Relaxed point defects in InAl3P4 (P63mc)

Each is one defect in a periodic cell, named by the atoms that it adds and removes. Nearby atoms may have rearranged, and its site needn't be the most stable one. Unless it was free, the lattice is the bulk crystal's, which may come from another functional.

Si in place of one P atom (Al18In6P23Si, charge +1, atomic moments summing to 1 μB), relaxed in r2SCAN:
48
Lattice="3.9365 -6.8182 6.4743 -7.873 0 6.4743 -3.9365 -6.8182 -6.4743" pbc="T T T"
Al -5.876 -7.959 -3.243
Al -2 -7.96 -3.239
Al -3.933 -4.683 -3.243
P -5.829 -7.906 -0.872
P -2.099 -7.89 -0.864
P -3.947 -4.643 -0.871
In -7.877 -9.093 0.016
Al -3.968 -9.065 -0.008
In -0.049 -9.088 -0.038
Al -9.856 -5.707 -0.007
Al -5.895 -5.701 -0.006
Al -1.985 -5.673 -0.021
P -1.897 -12.567 2.365
P -4.002 -8.991 2.368
P -9.903 -5.749 2.368
P -5.818 -5.726 2.375
P -2.065 -5.685 2.351
P 0.004 -2.172 2.371
P -7.887 -9.083 2.567
Si 0.03 -9.061 2.628
P -3.924 -2.263 2.555
Al -5.92 -7.93 3.24
Al -2.098 -7.898 3.185
Al -3.949 -4.559 3.228
In -3.938 -11.36 3.252
In -7.865 -4.527 3.251
In 0.001 -4.546 3.26
P -7.868 -11.482 5.616
P -5.819 -7.903 5.634
P -2.055 -7.903 5.579
P 2.081 -7.907 5.626
P -3.934 -4.646 5.601
P -5.989 -1.093 5.603
P -3.939 -11.369 5.802
P -7.863 -4.543 5.799
P 0.004 -4.549 5.806
Al -3.929 -9.071 6.461
In 0.007 -9.075 6.484
Al -5.875 -5.685 6.475
Al -1.99 -5.686 6.459
Al 1.989 -5.698 6.469
Al -7.858 -2.249 6.475
P -3.874 -8.982 8.833
P -2.054 -5.725 8.842
P -5.808 -5.701 8.851
Al -5.777 -7.914 9.725
Al -1.961 -7.93 9.706
Al -3.928 -4.561 9.701

Si in place of one P atom (Al18In6P23Si, charge +3), relaxed in r2SCAN:
48
Lattice="3.9365 -6.8182 6.4743 -7.873 0 6.4743 -3.9365 -6.8182 -6.4743" pbc="T T T"
Al -2.052 -7.933 -3.231
P -5.845 -7.999 -0.994
P -3.852 -4.599 -0.992
P -2.079 -7.928 -0.873
Al -5.655 -5.825 -0.184
Al -3.978 -9.091 -0.111
Al -1.989 -5.705 -0.12
In -0.054 -9.118 0.031
Al -9.831 -5.701 -0.037
In -7.876 -9.035 0.055
Si -4.585 -6.413 2.049
P -1.917 -12.496 2.322
P -4.031 -8.762 2.283
P -2.256 -5.753 2.266
P -9.937 -5.743 2.329
P -0.051 -2.151 2.322
P -4.013 -2.263 2.509
P -0.025 -9.051 2.553
P -7.918 -9.041 2.591
Al -0.009 -11.35 3.144
Al -2.006 -1.118 3.136
Al 1.964 -7.915 3.241
Al -1.977 -7.934 3.263
In -0.008 -4.457 3.298
In -3.951 -11.446 3.365
In -8.155 -4.368 3.374
Al -5.972 -8.153 3.505
Al -3.867 -4.404 3.475
P -7.845 -11.464 5.613
P -2.076 -7.896 5.613
P 2.059 -7.925 5.604
P -5.985 -1.089 5.623
P -5.802 -7.964 5.768
P -7.823 -4.578 5.831
P -3.912 -4.62 5.755
P -0.003 -4.583 5.814
P -3.812 -11.427 5.91
In -0.012 -9.096 6.43
Al 2.016 -5.713 6.42
Al -7.866 -2.246 6.437
Al -3.877 -9.117 6.502
Al -5.851 -5.721 6.505
Al -1.969 -5.714 6.509
P -3.912 -8.935 8.855
P -5.872 -5.709 8.867
P -2.085 -5.681 8.876
Al -1.991 -7.898 9.749
Al -3.986 -4.546 9.731

Si in place of one P atom (Al18In6P23Si, charge +2, atomic moments summing to 0.4 μB), loosely relaxed in r2SCAN:
48
Lattice="3.9365 -6.8182 6.4743 -7.873 0 6.4743 -3.9365 -6.8182 -6.4743" pbc="T T T"
Al -3.883 -4.554 -3.29
Al -2.059 -7.933 -3.244
P -5.859 -7.966 -1.004
P -2.065 -7.911 -0.869
P -3.859 -4.644 -0.942
Al -5.778 -5.772 -0.2
Al -3.987 -9.018 -0.083
In -7.874 -9.074 0.015
Al -9.831 -5.706 -0.037
Al -1.963 -5.703 -0.043
In -0.066 -9.129 0.072
Si -5.303 -6.171 2.189
P -1.878 -12.487 2.334
P -4.122 -8.549 2.292
P -9.864 -5.742 2.334
P -2.008 -5.679 2.346
P -0.026 -2.16 2.322
P -3.976 -2.271 2.502
P -7.985 -9.135 2.564
P -0.054 -9.072 2.592
Al -1.987 -1.123 3.124
In -3.947 -11.349 3.271
Al -2 -7.858 3.266
In -7.799 -4.64 3.303
Al -3.801 -4.482 3.343
In 0.055 -4.487 3.296
Al -6.124 -8.161 3.526
P -7.845 -11.468 5.623
P -2.063 -7.89 5.623
P 2.063 -7.926 5.612
P -5.977 -1.087 5.6
P -3.912 -4.64 5.667
P -3.875 -11.368 5.814
P -5.826 -7.965 5.788
P -7.803 -4.585 5.827
P 0.018 -4.527 5.839
In -0.006 -9.116 6.429
Al 2.015 -5.705 6.435
Al -7.851 -2.252 6.429
Al -3.88 -9.094 6.515
Al -5.839 -5.714 6.526
Al -1.967 -5.69 6.478
P -2.059 -5.694 8.848
P -3.871 -9.05 8.877
P -5.807 -5.776 8.887
Al -5.88 -8.001 9.723
Al -1.968 -7.925 9.72
Al -3.961 -4.606 9.74

Si in place of one P atom (Al36In12P47Si, charge -1), relaxed in r2SCAN:
96
Lattice="0 0 -12.9487 0 -13.6364 0 -11.8094 -6.8182 0" pbc="T T T"
Al -9.88 -19.332 -12.944
Al -7.883 -15.862 -12.944
Al -9.814 -12.533 -12.943
Al -5.919 -12.514 -12.936
Al -1.93 -12.512 -12.944
In -7.873 -9.096 -12.915
In 0.001 -9.096 -12.866
Al -3.925 -9.045 -12.945
Al -5.891 -5.693 -12.935
Al -1.997 -5.717 -12.944
In -3.934 -2.277 -12.918
Al 0.001 -2.25 -12.937
P -7.839 -15.784 -10.566
P -1.884 -12.589 -10.567
P -9.726 -12.539 -10.565
P -5.976 -12.549 -10.557
P -3.967 -8.966 -10.567
P -9.923 -5.772 -10.566
P -5.834 -5.73 -10.556
P -2.083 -5.722 -10.566
P 0.001 -2.182 -10.558
P -7.873 -9.101 -10.363
P -3.933 -2.282 -10.366
Si -11.807 -15.917 -10.342
Al -11.807 -18.239 -9.705
In -7.9 -18.164 -9.705
Al -9.801 -14.756 -9.702
Al -5.906 -14.758 -9.71
Al -7.86 -11.394 -9.71
In -3.909 -11.346 -9.706
Al -9.859 -7.96 -9.71
Al -5.898 -7.939 -9.709
Al -2.004 -7.938 -9.702
Al -3.948 -4.575 -9.711
In 0 -4.579 -9.705
Al -1.947 -1.141 -9.71
P -9.73 -14.711 -7.306
P -5.981 -14.722 -7.328
P -7.868 -11.47 -7.325
P -0.002 -11.502 -7.309
P -9.925 -7.915 -7.328
P -5.827 -7.9 -7.326
P -2.075 -7.893 -7.306
P -3.943 -4.653 -7.326
P -1.881 -1.092 -7.327
P -7.879 -18.175 -7.141
P -3.932 -11.359 -7.142
P -0.002 -4.551 -7.141
In -11.808 -15.916 -6.495
Al -7.865 -15.874 -6.461
Al -9.816 -12.514 -6.465
Al -5.919 -12.513 -6.472
Al -1.948 -12.521 -6.461
Al -3.942 -9.057 -6.466
Al -9.864 -5.705 -6.467
Al -5.892 -5.692 -6.47
Al -1.996 -5.697 -6.462
Al 0.001 -2.251 -6.471
In -7.873 -9.096 -6.444
In -3.934 -2.278 -6.446
P -7.866 -15.807 -4.084
P -5.986 -12.555 -4.09
P -1.889 -12.559 -4.086
P -9.754 -12.549 -4.09
P -11.808 -8.988 -4.089
P -3.942 -8.988 -4.09
P -9.92 -5.742 -4.092
P -5.823 -5.736 -4.088
P -2.053 -5.731 -4.086
P -11.808 -15.918 -3.926
P -7.872 -9.101 -3.885
P -3.935 -2.282 -3.889
Al -11.807 -18.218 -3.243
In -7.877 -18.182 -3.201
Al -9.821 -14.764 -3.241
Al -5.924 -14.762 -3.226
In -11.807 -11.367 -3.202
Al -7.871 -11.406 -3.225
In -3.934 -11.361 -3.201
Al -9.863 -7.945 -3.226
Al -5.881 -7.944 -3.225
Al -1.986 -7.948 -3.242
Al -3.938 -4.586 -3.226
Al -1.944 -1.127 -3.226
P -9.756 -14.725 -0.882
P -5.983 -14.721 -0.851
P 0 -11.471 -0.882
P -9.926 -7.912 -0.85
P -2.049 -7.908 -0.883
P -1.879 -1.091 -0.85
P -7.868 -11.472 -0.847
P -5.824 -7.9 -0.849
P -3.942 -4.654 -0.849
P -7.879 -18.175 -0.651
P -3.931 -11.358 -0.652
P -0.001 -4.552 -0.651

Si in place of one P atom (Al36In12P47Si, atomic moments summing to 0.5 μB), relaxed in r2SCAN:
96
Lattice="0 0 -12.9487 0 -13.6364 0 -11.8094 -6.8182 0" pbc="T T T"
In -11.803 -15.919 -12.899
Al -5.924 -12.515 -12.947
In -7.87 -9.095 -12.927
Al -5.887 -5.694 -12.945
In -3.937 -2.279 -12.93
Al 0 -2.247 -12.944
P -7.89 -15.795 -10.57
P -1.89 -12.594 -10.575
P -9.734 -12.509 -10.58
P -5.988 -12.542 -10.567
P -3.925 -8.982 -10.571
P -9.93 -5.763 -10.578
P -5.829 -5.724 -10.565
P -2.07 -5.704 -10.575
P -0.003 -2.161 -10.566
Si -11.804 -15.941 -10.371
P -3.959 -15.916 -10.377
P -7.852 -9.086 -10.373
In -7.904 -18.174 -9.696
Al -9.806 -14.682 -9.679
Al -5.938 -14.747 -9.711
In -11.808 -11.359 -9.7
Al -7.859 -11.375 -9.707
In -3.914 -11.364 -9.696
Al -0.015 -11.436 -9.687
Al -9.855 -7.951 -9.712
Al -5.873 -7.927 -9.706
Al -2.019 -7.878 -9.671
Al -3.953 -4.565 -9.706
Al -1.964 -1.142 -9.71
P -9.738 -14.703 -7.305
P -5.987 -14.719 -7.334
P -7.87 -11.466 -7.33
P -0.005 -11.506 -7.3
P -9.921 -7.916 -7.334
P -5.819 -7.898 -7.33
P -2.066 -7.889 -7.303
P -3.94 -4.654 -7.329
P -1.887 -1.095 -7.332
P -7.875 -18.178 -7.143
P -3.936 -11.365 -7.142
P -0.001 -4.541 -7.148
In -11.804 -15.931 -6.476
Al -7.863 -15.881 -6.465
Al -9.82 -12.499 -6.463
Al -5.926 -12.513 -6.471
Al -1.954 -12.529 -6.459
Al -3.944 -9.068 -6.468
Al -9.858 -5.71 -6.468
Al -5.888 -5.692 -6.467
Al -1.988 -5.683 -6.459
Al 0 -2.243 -6.474
In -7.871 -9.094 -6.442
In -3.937 -2.278 -6.446
P -7.872 -15.802 -4.093
P -5.987 -12.552 -4.092
P -1.89 -12.554 -4.089
P -9.755 -12.54 -4.093
P -3.939 -8.984 -4.097
P -9.923 -5.736 -4.098
P -5.825 -5.733 -4.089
P -2.054 -5.725 -4.089
P 0 -2.161 -4.095
P -11.808 -15.916 -3.923
P -7.872 -9.091 -3.889
P -3.938 -2.274 -3.895
Al -1.987 -7.939 -3.251
In -7.879 -18.177 -3.209
Al -9.822 -14.753 -3.25
Al -5.93 -14.758 -3.233
In -11.808 -11.357 -3.211
Al -7.868 -11.396 -3.236
In -3.935 -11.358 -3.208
Al 0 -11.399 -3.246
Al -9.865 -7.938 -3.234
Al -5.878 -7.94 -3.231
Al -3.941 -4.577 -3.236
Al -1.945 -1.123 -3.233
P -9.754 -14.715 -0.887
P -5.991 -14.723 -0.855
P -7.867 -11.468 -0.859
P -0.003 -11.473 -0.884
P -9.925 -7.913 -0.857
P -5.815 -7.902 -0.853
P -2.049 -7.903 -0.886
P -3.942 -4.655 -0.859
P -1.883 -1.094 -0.857
P -7.877 -18.18 -0.658
P -3.933 -11.364 -0.657
P -0.002 -4.546 -0.661
Al -9.879 -19.334 -0.009
Al -7.888 -15.873 -0.006
Al -9.815 -12.52 -0.01
Al -1.933 -12.519 -0.005
Al -3.92 -9.058 -0.008
Al -1.994 -5.707 -0.007
